Relaxed structures: Fm-3m Pt(110) on Pm-3n V3Ge(110)

3 cells of Pt(110) on 1 of V3Ge(110), with [1-1-2] along [001]; the film is strained by −1.9% and −1.9% in the plane and +3.4% along its normal. The learned potential PET-MAD placed the film on the substrate, for up to three pairs of terminations. DFT then relaxed up to 6 Å on each side of the interface, with the rest of the substrate held and the rest of the film rigid, and the same atoms of each slab alone.

The interface (Ge8Pt27V24), relaxed in r2SCAN+rVV10:
59
Lattice="4.7298 0 0 0 6.6889 0 0 0 38.4" pbc="T T F"
Ge 2.365 3.379 6.743
Ge 0.001 6.644 6.74
V 4.729 4.091 7.418
V 2.365 5.938 7.422
V 1.182 1.668 8.294
V 3.55 1.668 8.293
V 2.365 4.26 9.121
V 0.001 5.767 9.12
Ge 0 3.33 9.95
Ge 2.365 0.009 9.951
V 0.001 0.84 10.76
V 2.366 2.503 10.76
V 1.182 5.015 11.604
V 3.551 5.015 11.604
V 2.365 0.836 12.435
V 0 2.508 12.435
Ge 0 0 13.271
Ge 2.365 3.345 13.271
V 0.003 4.171 14.085
V 2.382 5.853 14.081
V 1.196 1.674 14.933
V 3.552 1.675 14.93
V 2.376 4.172 15.79
V 0.017 5.867 15.778
Ge 2.349 0.014 16.557
Ge 0.018 3.313 16.565
V 4.715 0.883 17.47
V 2.362 2.435 17.451
V 3.688 5.107 18.008
V 1.308 4.881 18.383
V 2.458 0.534 19.113
V 4.214 2.803 19.125
Pt 0.119 0.386 20.048
Pt 1.761 2.748 20.119
Pt 3.205 4.941 20.34
Pt 2.472 0.509 21.697
Pt 4.121 2.676 21.694
Pt 0.895 4.952 21.698
Pt 0.129 0.485 23.142
Pt 1.726 2.708 23.134
Pt 3.294 4.939 23.16
Pt 2.502 0.479 24.577
Pt 4.086 2.707 24.58
Pt 0.932 4.936 24.569
Pt 0.141 0.476 26.022
Pt 1.717 2.706 26.022
Pt 3.294 4.935 26.022
Pt 2.505 0.476 27.439
Pt 4.082 2.706 27.439
Pt 0.928 4.935 27.439
Pt 0.14 0.476 28.882
Pt 1.717 2.706 28.882
Pt 3.293 4.935 28.882
Pt 2.508 0.473 30.387
Pt 4.084 2.703 30.387
Pt 0.931 4.933 30.387
Pt 0.144 0.474 31.648
Pt 1.721 2.704 31.648
Pt 3.297 4.934 31.648

The strained slab of Fm-3m Pt(110) alone (Pt27), relaxed in r2SCAN+rVV10:
27
Lattice="4.7298 0 0 0 6.6889 0 0 0 25.6" pbc="T T F"
Pt 0.188 0.487 7.213
Pt 1.764 2.716 7.213
Pt 3.341 4.946 7.213
Pt 2.553 0.487 8.462
Pt 4.129 2.716 8.462
Pt 0.976 4.946 8.462
Pt 0.187 0.487 9.975
Pt 1.764 2.716 9.975
Pt 3.34 4.946 9.975
Pt 2.552 0.487 11.366
Pt 4.128 2.716 11.366
Pt 0.975 4.946 11.366
Pt 0.187 0.487 12.805
Pt 1.764 2.717 12.805
Pt 3.34 4.946 12.805
Pt 2.551 0.487 14.222
Pt 4.128 2.717 14.222
Pt 0.975 4.946 14.222
Pt 0.187 0.487 15.666
Pt 1.763 2.717 15.666
Pt 3.34 4.946 15.666
Pt 2.554 0.484 17.171
Pt 4.131 2.714 17.171
Pt 0.977 4.944 17.171
Pt 0.191 0.485 18.432
Pt 1.767 2.715 18.432
Pt 3.344 4.945 18.432
